Relaxed point defects in Mg3CdS4 (P-43m)

Each is one defect in a periodic cell, named by the atoms that it adds and removes. Nearby atoms may have rearranged, and its site needn't be the most stable one. Unless it was free, the lattice is the bulk crystal's, which may come from another functional.

Ta in place of one Mg atom (Cd6Mg17S24Ta, charge +3), loosely relaxed in r2SCAN:
48
Lattice="-5.7138 -5.7138 5.7138 -5.7138 5.7138 5.7138 -5.7138 0 -11.4276" pbc="T T T"
S -7.061 1.533 -7.239
Mg -8.51 -2.773 -5.785
Cd -5.55 -0.124 -5.572
Mg -8.631 2.941 -5.636
S -10.08 -4.18 -4.185
S -12.772 -1.529 -4.178
S -7.179 -1.491 -4.238
S -9.946 1.448 -4.249
S -12.88 4.214 -4.238
Ta -11.423 -2.854 -2.854
Mg -2.854 0.013 -2.858
Mg -8.478 0.062 -2.918
Mg -11.426 2.83 -2.856
Mg -5.716 2.866 -2.799
S -7.177 -4.22 -1.489
S -10.079 -1.53 -1.531
S -4.216 -1.446 -1.463
S -12.908 1.452 -1.461
S -7.184 1.452 -1.454
S -9.971 4.213 -1.475
Cd -5.693 -0.005 -0.009
Mg -8.547 2.846 0.008
Mg -8.483 -2.938 0.077
Cd -11.532 0.128 0.155
S -7.177 -1.451 1.445
S -9.974 -4.207 1.489
S -12.908 -1.464 1.496
S -9.929 1.464 1.472
S -4.247 1.491 1.49
S -7.205 4.27 1.459
Mg -2.907 -0.058 2.741
Mg -5.707 -2.848 2.799
Mg -5.772 2.861 2.827
Mg -8.569 -0.03 2.855
Mg -11.367 2.861 2.884
Mg -14.228 -0.06 2.977
S -7.163 -4.206 4.225
S -4.228 -1.466 4.219
S -7.21 1.464 4.241
S -4.243 4.22 4.237
S -9.957 -1.452 4.268
Mg -8.656 -2.941 5.638
Cd -5.602 0.13 5.555
Cd -5.875 5.586 5.567
Cd -11.441 -0.003 5.718
Mg -8.591 2.847 5.706
S -9.952 1.453 7.168
Mg -8.659 0.063 8.634

Ta in place of one Mg atom (Cd6Mg17S24Ta, charge +1, atomic moments summing to 1.4 μB), loosely relaxed in r2SCAN:
48
Lattice="-5.7138 -5.7138 5.7138 -5.7138 5.7138 5.7138 -5.7138 0 -11.4276" pbc="T T T"
S -7.161 1.468 -7.182
S -9.95 4.236 -7.188
Mg -8.548 -2.827 -5.744
Cd -5.67 -0.043 -5.667
Mg -8.59 2.887 -5.683
S -9.975 -4.247 -4.244
S -12.873 -1.471 -4.243
S -7.188 -1.475 -4.24
S -9.956 1.463 -4.248
S -12.888 4.235 -4.248
Ta -11.425 -2.857 -2.857
Mg -8.536 0.031 -2.877
Mg -2.855 0.003 -2.857
Mg -11.426 2.851 -2.857
Mg -5.714 2.859 -2.835
S -7.181 -4.239 -1.471
S -9.976 -1.472 -1.47
S -4.237 -1.462 -1.469
S -12.896 1.463 -1.465
S -7.183 1.467 -1.457
S -9.962 4.233 -1.466
Mg -8.54 -2.888 0.034
Cd -5.703 -0.003 -0.004
Mg -8.562 2.856 0.01
Cd -11.45 0.042 0.052
S -9.966 -4.235 1.478
S -12.896 -1.465 1.479
S -7.18 -1.461 1.46
S -9.949 1.47 1.476
S -4.243 1.474 1.472
S -7.185 4.254 1.468
Mg -5.711 -2.855 2.836
Mg -2.875 -0.024 2.814
Mg -5.726 2.858 2.846
Mg -14.262 -0.026 2.901
Mg -8.568 -0.009 2.857
Mg -11.413 2.859 2.868
S -7.173 -4.235 4.236
S -4.24 -1.466 4.235
S -7.189 1.47 4.24
S -9.956 -1.463 4.253
Mg -8.597 -2.888 5.683
Cd -11.432 -0.003 5.715
Cd -5.686 0.041 5.661
Mg -8.575 2.856 5.706
Cd -5.753 5.671 5.665
S -9.955 1.466 7.172
Mg -8.601 0.03 8.591

Ta in place of one Mg atom (Cd6Mg17S24Ta, charge -1, atomic moments summing to 1.2 μB), loosely relaxed in r2SCAN:
48
Lattice="-5.7138 -5.7138 5.7138 -5.7138 5.7138 5.7138 -5.7138 0 -11.4276" pbc="T T T"
S -7.074 1.583 -7.298
Cd -5.729 0.036 -5.754
Mg -8.474 2.969 -5.792
Cd -11.404 -5.661 -5.656
Mg -8.645 -2.741 -5.669
Cd -10.913 -0.454 -5.221
S -12.861 4.253 -4.273
S -9.948 -4.198 -4.181
S -7.128 -1.45 -4.241
S -9.809 1.708 -4.243
Ta -11.596 -2.439 -3.251
Mg -8.694 -0.047 -2.963
Mg -2.83 -0.047 -2.857
Mg -5.796 2.817 -2.899
Mg -11.393 2.899 -2.86
S -9.969 -1.523 -1.475
S -4.194 -1.522 -1.454
S -7.222 1.393 -1.497
S -7.153 -4.259 -1.438
S -12.878 1.529 -1.424
S -9.924 4.253 -1.426
Mg -8.603 -2.908 0.002
Cd -5.762 -0.092 -0.04
Cd -11.353 0.04 -0.023
Mg -8.535 2.817 0.006
S -12.854 -1.381 1.447
S -4.336 1.395 1.44
S -9.964 -4.283 1.502
S -7.256 -1.485 1.456
S -9.898 1.458 1.514
S -7.15 4.173 1.512
Mg -5.732 -2.791 2.833
Mg -2.78 0.06 2.78
Mg -14.273 0.009 2.884
Mg -11.407 2.843 2.861
Mg -8.509 0.006 2.954
Mg -5.73 2.747 2.969
S -4.121 -1.475 4.05
S -7.173 -4.243 4.228
S -10.045 -1.495 4.177
S -7.045 1.287 4.417
Mg -8.763 -2.997 5.585
Mg -8.476 2.773 5.704
Cd -11.414 -0.054 5.753
S -7.75 -1.472 7.17
S -10.014 1.517 7.161
Mg -8.701 0.165 8.698
S -10.011 -1.423 9.984

Ta in place of one Mg atom (Cd6Mg17S24Ta, charge -3, atomic moments summing to 1.3 μB), loosely relaxed in r2SCAN:
48
Lattice="-5.7138 -5.7138 5.7138 -5.7138 5.7138 5.7138 -5.7138 0 -11.4276" pbc="T T T"
S -7.2 1.619 -7.227
Cd -5.778 0.073 -5.834
Mg -8.661 3.011 -5.761
Mg -8.678 -2.688 -5.684
Cd -10.815 -0.733 -5.146
S -7.063 -1.439 -4.264
S -9.9 1.584 -4.251
S -9.547 -4.31 -4.121
Ta -11.463 -2.839 -3.338
Mg -8.701 -0.124 -2.995
Mg -2.845 -0.072 -2.966
Mg -11.45 2.829 -2.89
Mg -5.675 2.772 -2.863
S -7.231 1.379 -1.555
S -10.025 -1.563 -1.495
S -4.192 -1.516 -1.494
S -12.909 1.532 -1.388
S -9.961 4.198 -1.432
Mg -8.578 -2.905 -0.05
Cd -5.688 -0.002 -0.068
Cd -11.431 -0.021 -0.035
Mg -8.557 2.76 -0.021
S -7.229 -1.429 1.344
S -9.967 -4.299 1.399
S -4.346 1.512 1.406
S -7.16 4.137 1.431
S -12.814 -1.523 1.481
S -9.935 1.408 1.48
Mg -2.709 0.142 2.624
Mg -5.7 -2.756 2.724
Mg -11.406 2.816 2.845
Mg -8.501 -0.02 2.91
Mg -14.14 -0.134 2.967
Mg -5.694 2.846 3.006
S -7.245 -4.176 3.903
S -4.098 -1.411 3.923
S -9.906 -1.567 4.226
S -7.074 1.315 4.291
S -12.777 1.402 4.324
S -4.47 4.421 4.426
Mg -8.453 2.73 5.653
Mg -8.397 -2.976 5.764
Cd -11.299 -0.131 5.765
Cd -6.267 -4.979 6.259
S -9.977 1.496 7.134
S -7.16 4.133 7.12
S -7.591 -1.308 7.302
Mg -8.783 0.122 8.783

Ta in place of one Mg atom (Cd6Mg17S24Ta, charge -2, atomic moments summing to 0.7 μB), loosely relaxed in r2SCAN:
48
Lattice="-5.7138 -5.7138 5.7138 -5.7138 5.7138 5.7138 -5.7138 0 -11.4276" pbc="T T T"
S -7.111 1.592 -7.22
Cd -5.713 0.032 -5.794
Mg -8.599 2.991 -5.784
Mg -8.566 -2.761 -5.738
Cd -10.895 -0.619 -5.228
Cd -11.98 -4.901 -5.093
S -7.089 -1.45 -4.266
S -9.836 1.583 -4.257
S -9.656 -4.168 -4.111
Ta -11.68 -2.642 -3.377
Mg -8.649 -0.08 -2.953
Mg -2.814 -0.086 -2.942
Mg -5.698 2.794 -2.891
Mg -11.399 2.862 -2.933
S -10.011 -1.607 -1.572
S -4.176 -1.54 -1.503
S -7.194 1.384 -1.539
S -12.851 1.497 -1.453
S -9.927 4.214 -1.464
Mg -8.578 -2.926 -0.068
Cd -5.699 -0.065 -0.072
Cd -11.378 -0.049 -0.076
Mg -8.533 2.779 -0.034
S -9.938 -4.297 1.433
S -12.816 -1.47 1.449
S -7.24 -1.465 1.363
S -9.915 1.401 1.448
S -4.351 1.433 1.423
S -7.137 4.122 1.452
Mg -5.697 -2.756 2.75
Mg -2.721 0.111 2.707
Mg -11.391 2.804 2.827
Mg -14.184 -0.06 2.9
Mg -8.497 -0.019 2.908
Mg -5.688 2.801 3.02
S -7.183 -4.223 3.981
S -4.068 -1.463 3.997
S -9.931 -1.555 4.214
S -7.056 1.265 4.35
S -12.783 1.404 4.293
S -4.465 4.36 4.446
Mg -8.532 -3.036 5.665
Mg -8.429 2.758 5.665
Cd -11.326 -0.11 5.765
S -9.97 1.513 7.139
S -7.128 4.214 7.115
S -7.802 -1.42 7.371
Mg -8.88 0.173 8.867

Ta in place of one Mg atom (Cd6Mg17S24Ta, atomic moments summing to 1.8 μB), loosely relaxed in r2SCAN:
48
Lattice="-5.7138 -5.7138 5.7138 -5.7138 5.7138 5.7138 -5.7138 0 -11.4276" pbc="T T T"
S -7.18 -1.461 -9.954
S -9.96 -1.475 -7.166
S -7.249 1.479 -7.197
Cd -11.42 -5.689 -5.686
Mg -8.527 -2.836 -5.72
Cd -5.715 0.021 -5.742
Mg -8.607 2.879 -5.706
S -7.147 -1.46 -4.251
S -9.887 -4.233 -4.226
S -9.966 1.459 -4.242
Ta -11.434 -2.846 -2.861
Mg -8.534 0.013 -2.883
Mg -2.855 0.006 -2.857
Mg -11.425 2.86 -2.857
S -7.139 -4.254 -1.46
S -9.886 -1.48 -1.477
S -4.236 -1.466 -1.47
S -12.883 1.46 -1.471
S -7.183 1.482 -1.47
S -9.954 4.251 -1.474
Mg -8.531 -2.888 0.008
Cd -11.408 -0.012 -0.013
Cd -5.733 -0.015 -0.017
Mg -8.573 2.862 0.001
S -9.957 -4.246 1.46
S -12.888 -1.472 1.453
S -7.177 -1.473 1.477
S -9.949 1.461 1.464
S -4.284 1.46 1.463
S -7.186 4.25 1.469
Mg -11.427 -2.859 2.847
Mg -2.897 -0.01 2.833
Mg -5.712 -2.858 2.867
Mg -14.238 -0.01 2.884
Mg -8.569 -0.006 2.857
Mg -11.409 2.855 2.854
Mg -5.729 2.856 2.861
S -9.96 -1.475 4.236
S -7.181 -4.245 4.255
S -7.189 1.461 4.251
S -4.276 4.254 4.254
Mg -8.608 -2.888 5.706
Cd -11.401 -0.015 5.73
Cd -5.725 -0.009 5.721
Mg -8.564 2.862 5.715
S -7.256 -1.471 7.185
S -9.955 1.483 7.186
Mg -8.604 0.014 8.6

Ta in place of one Mg atom (Cd6Mg17S24Ta, charge +2, atomic moments summing to 0.7 μB), loosely relaxed in r2SCAN:
48
Lattice="-5.7138 -5.7138 5.7138 -5.7138 5.7138 5.7138 -5.7138 0 -11.4276" pbc="T T T"
S -7.085 1.466 -7.222
S -9.95 4.22 -7.188
Mg -8.545 -2.81 -5.754
Mg -8.593 2.904 -5.672
Cd -5.61 -0.083 -5.615
S -9.943 1.458 -4.256
S -10.054 -4.248 -4.202
S -12.796 -1.467 -4.196
S -7.188 -1.492 -4.24
S -12.883 4.222 -4.247
Ta -11.427 -2.857 -2.855
Mg -8.505 0.044 -2.9
Mg -2.854 0.013 -2.858
Mg -11.426 2.838 -2.857
Mg -5.716 2.865 -2.813
S -7.188 -4.224 -1.476
S -10.055 -1.467 -1.516
S -4.225 -1.453 -1.467
S -12.91 1.459 -1.458
S -7.184 1.458 -1.455
S -9.968 4.22 -1.467
Mg -8.53 -2.899 0.044
Cd -5.693 -0.001 -0.006
Mg -8.556 2.849 0.011
Cd -11.495 0.08 0.105
S -7.183 -1.456 1.445
S -9.97 -4.214 1.485
S -12.909 -1.466 1.491
S -9.943 1.466 1.477
S -4.236 1.489 1.477
S -7.196 4.263 1.464
Mg -5.708 -2.849 2.813
Mg -2.887 -0.04 2.773
Mg -5.747 2.859 2.834
Mg -14.25 -0.04 2.942
Mg -8.568 -0.019 2.857
Mg -11.391 2.859 2.879
S -7.169 -4.214 4.229
S -4.227 -1.468 4.223
S -7.194 1.466 4.238
S -9.952 -1.458 4.268
Cd -5.641 0.078 5.608
Cd -5.812 5.631 5.613
Mg -8.607 -2.9 5.672
Cd -11.441 0 5.716
Mg -8.581 2.849 5.704
S -9.953 1.459 7.17
Mg -8.632 0.043 8.615

W in place of one Mg atom (Cd6Mg17S24W, charge +4), loosely relaxed in r2SCAN:
48
Lattice="-5.7138 -5.7138 5.7138 -5.7138 5.7138 5.7138 -5.7138 0 -11.4276" pbc="T T T"
S -7.004 1.579 -7.285
Mg -8.472 -2.731 -5.82
Mg -8.668 2.983 -5.602
Cd -5.495 -0.174 -5.515
S -9.946 1.436 -4.252
S -7.172 -1.508 -4.223
S -12.864 4.2 -4.241
S -10.137 -4.127 -4.137
S -12.708 -1.573 -4.131
W -11.431 -2.858 -2.852
Mg -2.853 0.019 -2.858
Mg -8.433 0.092 -2.948
Mg -11.426 2.813 -2.857
Mg -5.72 2.871 -2.785
S -10.142 -1.572 -1.576
S -7.175 -4.213 -1.495
S -4.202 -1.432 -1.454
S -12.91 1.44 -1.462
S -9.986 4.199 -1.474
S -7.181 1.452 -1.446
Cd -5.69 -0.007 -0.01
Mg -8.543 2.842 0.01
Mg -8.442 -2.976 0.116
Cd -11.573 0.185 0.219
S -7.175 -1.445 1.442
S -7.218 4.284 1.449
S -9.984 -4.195 1.496
S -12.91 -1.462 1.503
S -9.914 1.467 1.48
S -4.248 1.5 1.496
Mg -2.933 -0.094 2.684
Mg -5.704 -2.84 2.785
Mg -5.8 2.861 2.805
Mg -8.568 -0.041 2.857
Mg -11.339 2.862 2.906
Mg -14.198 -0.097 3.034
S -7.152 -4.193 4.219
S -4.225 -1.463 4.212
S -7.224 1.468 4.234
S -4.252 4.201 4.221
S -9.961 -1.447 4.27
Cd -5.564 0.185 5.49
Cd -5.93 5.536 5.509
Mg -8.696 -2.977 5.599
Cd -11.441 -0.004 5.721
Mg -8.594 2.842 5.706
S -9.955 1.453 7.163
Mg -8.704 0.089 8.662

W in place of one Mg atom (Cd6Mg17S24W, charge +2, atomic moments summing to 1.7 μB), loosely relaxed in r2SCAN:
48
Lattice="-5.7138 -5.7138 5.7138 -5.7138 5.7138 5.7138 -5.7138 0 -11.4276" pbc="T T T"
S -7.083 1.526 -7.233
S -9.958 4.237 -7.18
Mg -8.541 -2.794 -5.757
Mg -8.596 2.919 -5.669
Cd -5.611 -0.067 -5.635
S -9.947 1.462 -4.257
S -10.055 -4.187 -4.192
S -12.796 -1.521 -4.189
S -7.179 -1.475 -4.248
S -12.885 4.226 -4.245
W -11.426 -2.852 -2.856
Mg -8.52 0.038 -2.904
Mg -2.854 0.008 -2.857
Mg -11.427 2.842 -2.857
Mg -5.721 2.862 -2.81
S -7.175 -4.23 -1.479
S -10.053 -1.522 -1.524
S -4.227 -1.459 -1.469
S -7.193 1.45 -1.457
S -12.906 1.463 -1.456
S -9.965 4.223 -1.47
Mg -8.525 -2.916 0.043
Cd -5.698 -0.007 -0.008
Mg -8.556 2.848 0.01
Cd -11.49 0.068 0.089
S -7.185 -1.463 1.444
S -9.972 -4.218 1.488
S -12.908 -1.456 1.495
S -9.941 1.454 1.468
S -4.249 1.484 1.481
S -7.195 4.257 1.467
Mg -5.703 -2.851 2.811
Mg -2.877 -0.026 2.776
Mg -5.749 2.858 2.847
Mg -14.259 -0.026 2.939
Mg -8.569 -0.026 2.857
Mg -11.39 2.858 2.866
S -7.165 -4.218 4.227
S -4.229 -1.457 4.219
S -7.197 1.455 4.247
S -9.951 -1.465 4.27
Cd -5.646 0.068 5.623
Cd -5.81 5.647 5.633
Mg -8.612 -2.916 5.674
Cd -11.436 -0.006 5.72
Mg -8.582 2.848 5.705
S -9.945 1.449 7.172
Mg -8.617 0.036 8.618

W in place of one Mg atom (Cd6Mg17S24W, atomic moments summing to 1.5 μB), loosely relaxed in r2SCAN:
48
Lattice="-5.7138 -5.7138 5.7138 -5.7138 5.7138 5.7138 -5.7138 0 -11.4276" pbc="T T T"
S -7.179 -1.455 -9.947
S -9.952 -1.466 -7.166
S -7.204 1.531 -7.239
Cd -5.732 0.034 -5.753
Cd -11.406 -5.68 -5.678
Mg -8.528 -2.834 -5.716
Mg -8.608 2.879 -5.712
S -7.146 -1.463 -4.251
S -9.928 -4.188 -4.189
S -12.922 -1.522 -4.193
S -9.966 1.454 -4.25
W -11.424 -2.849 -2.861
Mg -8.543 -0.001 -2.89
Mg -2.855 0.014 -2.857
Mg -11.426 2.855 -2.857
Mg -5.719 2.857 -2.865
Mg -14.31 0 -2.823
S -7.137 -4.254 -1.463
S -9.929 -1.526 -1.52
S -4.233 -1.464 -1.469
S -12.884 1.454 -1.464
S -7.195 1.473 -1.474
S -9.959 4.256 -1.479
Mg -8.536 -2.893 -0.001
Cd -11.387 -0.027 -0.018
Cd -5.735 -0.015 -0.021
Mg -8.578 2.867 -0.003
S -9.962 -4.239 1.459
S -12.898 -1.467 1.453
S -7.182 -1.478 1.467
S -9.945 1.463 1.464
S -4.288 1.459 1.464
S -7.188 4.252 1.469
Mg -2.89 0.003 2.835
Mg -5.705 -2.854 2.866
Mg -14.246 -0.001 2.882
Mg -8.569 -0.008 2.857
Mg -11.404 2.856 2.853
Mg -5.734 2.856 2.862
S -9.955 -1.48 4.246
S -7.177 -4.237 4.256
S -7.194 1.463 4.25
S -4.278 4.25 4.251
Mg -8.603 -2.891 5.718
Cd -11.4 -0.014 5.733
Cd -5.749 -0.025 5.73
Mg -8.56 2.867 5.72
S -9.944 1.474 7.189

W in place of one Mg atom (Cd6Mg17S24W, charge -2, atomic moments summing to 3.1 μB), loosely relaxed in r2SCAN:
48
Lattice="-5.7138 -5.7138 5.7138 -5.7138 5.7138 5.7138 -5.7138 0 -11.4276" pbc="T T T"
S -7.1 1.604 -7.291
Cd -5.777 0.07 -5.777
Mg -8.496 2.99 -5.834
Cd -11.38 -5.679 -5.674
Mg -8.646 -2.777 -5.654
Cd -10.838 -0.563 -5.016
S -9.852 1.753 -4.265
S -10.021 -4.172 -4.176
S -7.125 -1.453 -4.246
S -4.271 1.41 -4.193
Mg -8.757 -0.073 -2.979
W -11.438 -2.308 -2.922
Mg -2.858 -0.08 -2.859
Mg -5.812 2.835 -2.909
Mg -11.43 2.934 -2.881
Mg -14.22 -0.017 -2.849
S -4.242 -1.522 -1.45
S -7.253 1.41 -1.528
S -12.912 1.562 -1.464
S -7.146 -4.278 -1.445
S -9.959 4.283 -1.442
S -9.768 -1.512 -1.273
Cd -11.437 -0.016 -0.124
Cd -5.805 -0.067 -0.05
Mg -8.585 2.821 -0.028
Mg -8.498 -2.969 0.121
S -1.49 -1.424 1.44
S -4.355 1.411 1.411
S -7.179 -1.497 1.528
S -12.893 -1.378 1.451
S -9.954 1.442 1.456
S -7.18 4.192 1.453
Mg -14.326 0.044 2.85
Mg -2.829 0.098 2.815
Mg -11.415 2.832 2.841
Mg -5.673 -2.844 2.891
Mg -8.533 0.034 2.915
Mg -5.758 2.778 2.916
S -4.176 -1.424 4.148
S -7.183 -4.294 4.196
S -10.04 -1.493 4.15
S -7.119 1.377 4.329
Mg -8.729 -2.982 5.569
Cd -11.376 -0.045 5.745
Mg -8.506 2.784 5.698
S -7.558 -1.558 7.024
S -9.957 1.469 7.193
S -10.009 -1.418 9.911

W in place of one Mg atom (Cd6Mg17S24W, charge -4, atomic moments summing to 3.1 μB), loosely relaxed in r2SCAN:
48
Lattice="-5.7138 -5.7138 5.7138 -5.7138 5.7138 5.7138 -5.7138 0 -11.4276" pbc="T T T"
S -7.144 1.743 -7.637
S -9.897 4.177 -7.186
Mg -8.35 2.779 -5.691
Mg -8.713 -2.767 -5.596
Cd -10.769 -0.47 -5.107
Cd -6.473 0.684 -5.131
S -10.077 -4.194 -4.161
S -10.037 1.859 -4.164
S -7.129 -1.729 -4.123
W -11.466 -2.239 -3.073
Mg -8.651 0.004 -3.098
Mg -5.922 2.7 -3.114
Mg -14.13 -0.119 -2.829
Mg -2.754 -0.108 -2.83
Mg -11.481 3.069 -2.701
S -7.291 1.444 -1.461
S -4.192 -1.573 -1.449
S -9.801 -1.47 -1.364
S -12.976 1.562 -1.437
S -10.078 4.422 -1.259
Cd -5.795 -0.069 -0.123
Cd -11.446 0.008 -0.131
Cd -16.997 -0.07 0.038
Mg -8.652 2.904 -0.034
Mg -8.514 -2.941 0.067
S -4.344 1.424 1.31
S -1.494 -1.454 1.397
S -7.124 -1.51 1.482
S -12.951 -1.245 1.476
S -9.885 1.387 1.454
S -7.121 4.13 1.487
S -9.738 -4.278 1.612
Mg -2.805 0.122 2.7
Mg -5.632 -2.877 2.849
Mg -8.511 -0.045 2.894
Mg -11.363 2.689 2.884
Mg -5.675 2.742 2.917
Mg -14.421 0.049 2.965
S -10.1 -1.553 4.048
S -4.124 -1.42 4.048
S -7.076 -4.323 4.233
S -7.095 1.341 4.281
S -12.828 1.379 4.347
Mg -8.716 -2.974 5.468
Cd -11.334 -0.135 5.746
Mg -8.471 2.714 5.705
S -7.543 -1.448 6.817
S -9.917 1.392 7.198

W in place of one Mg atom (Cd6Mg17S24W, charge -3, atomic moments summing to 2.5 μB), loosely relaxed in r2SCAN:
48
Lattice="-5.7138 -5.7138 5.7138 -5.7138 5.7138 5.7138 -5.7138 0 -11.4276" pbc="T T T"
S -7.112 1.565 -7.269
Cd -5.761 0.062 -5.763
Mg -8.459 3.039 -5.818
Cd -11.37 -5.657 -5.661
Mg -8.685 -2.671 -5.601
Cd -10.859 -0.534 -4.924
S -10.026 -4.152 -4.15
S -7.101 -1.411 -4.209
S -4.245 1.415 -4.185
S -9.859 1.787 -4.246
Mg -2.851 -0.092 -2.856
Mg -8.715 -0.024 -2.935
Mg -5.775 2.871 -2.905
Mg -11.433 2.993 -2.855
W -11.425 -2.315 -2.849
Mg -14.139 -0.021 -2.771
S -4.244 -1.53 -1.459
S -7.212 1.453 -1.514
S -13.007 1.79 -1.463
S -9.926 4.318 -1.43
S -9.578 -1.597 -1.327
Cd -11.984 -0.525 -0.774
Cd -5.808 -0.075 -0.061
Mg -8.625 2.786 0.001
Mg -8.42 -2.998 0.142
S -1.505 -1.396 1.426
S -10.003 1.38 1.374
S -4.356 1.412 1.41
S -7.179 4.187 1.449
S -12.886 -1.357 1.528
S -7.145 -1.492 1.551
Mg -8.573 0.083 2.846
Mg -2.849 0.089 2.835
Mg -11.371 2.776 2.782
Mg -5.643 -2.839 2.908
Mg -14.287 0.084 2.881
Mg -5.769 2.778 2.921
S -7.171 -4.299 4.188
S -9.984 -1.494 4.159
S -4.256 -1.346 4.193
S -12.774 1.407 4.3
S -7.151 1.388 4.316
Mg -8.704 -2.991 5.574
Mg -8.517 2.785 5.705
Cd -11.319 -0.078 5.77
S -7.554 -1.589 7.049
S -9.925 1.453 7.228
S -10.037 -1.417 9.922

W in place of one Mg atom (Cd6Mg17S24W, charge -1, atomic moments summing to 3.7 μB), loosely relaxed in r2SCAN:
48
Lattice="-5.7138 -5.7138 5.7138 -5.7138 5.7138 5.7138 -5.7138 0 -11.4276" pbc="T T T"
Mg -8.518 0.061 -8.582
S -7.113 1.581 -7.262
S -9.905 -1.435 -7.202
Cd -5.766 0.048 -5.766
Mg -8.529 2.892 -5.771
Cd -11.367 -5.669 -5.667
Mg -8.608 -2.823 -5.658
Cd -11.371 -0.074 -5.627
S -9.942 1.531 -4.264
S -10.021 -4.138 -4.167
S -7.157 -1.458 -4.241
S -4.262 1.412 -4.201
W -11.426 -2.342 -2.863
Mg -8.666 -0.066 -2.9
Mg -2.854 -0.071 -2.857
Mg -5.78 2.835 -2.892
Mg -11.426 2.883 -2.856
Mg -14.186 -0.066 -2.814
S -7.224 1.43 -1.498
S -9.963 4.262 -1.458
S -7.143 -4.277 -1.437
S -4.24 -1.515 -1.448
S -12.907 1.529 -1.449
S -9.762 -1.485 -1.262
Cd -11.472 -0.06 -0.073
Cd -5.76 -0.038 -0.029
Mg -8.595 2.822 -0.017
Mg -8.481 -2.958 0.127
S -4.284 1.434 1.437
S -7.18 4.199 1.449
S -7.133 -1.493 1.536
S -1.458 -1.45 1.458
S -12.943 -1.433 1.485
S -9.976 1.439 1.458
Mg -5.646 -2.877 2.891
Mg -8.567 -0.003 2.861
Mg -14.331 0.059 2.867
Mg -11.427 2.836 2.851
Mg -5.714 2.83 2.866
S -7.161 -4.302 4.201
S -10.008 -1.494 4.178
S -4.266 4.252 4.237
S -7.156 1.432 4.266
Mg -8.662 -2.963 5.584
Cd -11.377 -0.036 5.742
Mg -8.54 2.821 5.733
S -7.387 -1.489 6.974
S -9.914 1.43 7.214

W in place of one Mg atom (Cd6Mg17S24W, charge +1, atomic moments summing to 2.4 μB), loosely relaxed in r2SCAN:
48
Lattice="-5.7138 -5.7138 5.7138 -5.7138 5.7138 5.7138 -5.7138 0 -11.4276" pbc="T T T"
S -7.181 -1.456 -9.941
S -9.957 -1.473 -7.167
S -7.224 1.54 -7.24
Mg -8.503 -2.811 -5.741
Cd -5.67 0.03 -5.741
Mg -8.634 2.903 -5.686
S -7.127 -1.443 -4.279
S -9.911 -4.175 -4.184
S -12.937 -1.535 -4.171
S -9.97 1.445 -4.247
W -11.428 -2.861 -2.858
Mg -8.51 0.019 -2.911
Mg -2.854 0.01 -2.856
Mg -11.426 2.854 -2.857
Mg -5.715 2.857 -2.849
S -7.125 -4.243 -1.475
S -9.916 -1.54 -1.543
S -4.227 -1.465 -1.472
S -12.882 1.447 -1.467
S -7.19 1.469 -1.473
S -9.955 4.256 -1.487
Mg -8.504 -2.909 0.015
Cd -11.417 -0.02 -0.006
Cd -5.724 -0.016 -0.022
Cd -0.036 0.032 0.026
Mg -8.569 2.861 -0.003
S -9.943 1.439 1.441
S -9.957 -4.226 1.46
S -12.892 -1.471 1.454
S -7.179 -1.472 1.462
S -4.298 1.471 1.477
S -7.194 4.251 1.471
Mg -5.711 -2.855 2.849
Mg -2.918 -0.013 2.811
Mg -11.382 2.858 2.837
Mg -14.217 -0.013 2.905
Mg -8.569 -0.017 2.857
Mg -5.756 2.858 2.878
S -7.181 -4.225 4.255
S -9.959 -1.474 4.251
S -7.196 1.438 4.274
S -4.296 4.269 4.279
Mg -8.634 -2.908 5.701
Cd -11.41 -0.016 5.734
Cd -5.718 -0.02 5.717
Mg -8.568 2.862 5.719
S -9.949 1.471 7.188
Mg -8.629 0.02 8.625

W in place of one Mg atom (Cd6Mg17S24W, charge +3, atomic moments summing to 0.8 μB), loosely relaxed in r2SCAN:
48
Lattice="-5.7138 -5.7138 5.7138 -5.7138 5.7138 5.7138 -5.7138 0 -11.4276" pbc="T T T"
S -7.066 1.57 -7.283
Mg -8.527 -2.768 -5.784
Cd -5.551 -0.125 -5.567
Mg -8.611 2.945 -5.642
S -9.947 1.456 -4.261
S -7.186 -1.487 -4.24
S -12.872 4.213 -4.248
S -10.071 -4.14 -4.138
S -12.779 -1.558 -4.143
W -11.427 -2.847 -2.855
Mg -2.854 0.013 -2.857
Mg -8.496 0.061 -2.921
Mg -11.426 2.829 -2.857
Mg -5.722 2.866 -2.789
S -10.072 -1.558 -1.569
S -7.179 -4.222 -1.483
S -4.216 -1.448 -1.464
S -7.193 1.446 -1.454
S -12.906 1.457 -1.453
S -9.978 4.211 -1.467
Cd -5.694 -0.007 -0.011
Mg -8.548 2.843 0.011
Mg -8.5 -2.939 0.072
Cd -11.539 0.126 0.16
S -7.182 -1.457 1.438
S -9.983 -4.206 1.494
S -12.912 -1.457 1.509
S -9.929 1.456 1.474
S -4.244 1.49 1.484
S -7.205 4.268 1.462
Mg -2.888 -0.05 2.733
Mg -5.701 -2.847 2.79
Mg -5.767 2.857 2.827
Mg -8.569 -0.04 2.856
Mg -11.372 2.859 2.885
Mg -14.247 -0.05 2.983
S -7.154 -4.207 4.221
S -4.225 -1.457 4.206
S -7.21 1.456 4.241
S -4.24 4.222 4.238
S -9.953 -1.46 4.275
Mg -8.636 -2.939 5.644
Cd -5.598 0.125 5.553
Cd -5.87 5.587 5.564
Cd -11.439 -0.005 5.722
Mg -8.589 2.843 5.704
S -9.944 1.447 7.169
Mg -8.642 0.059 8.636
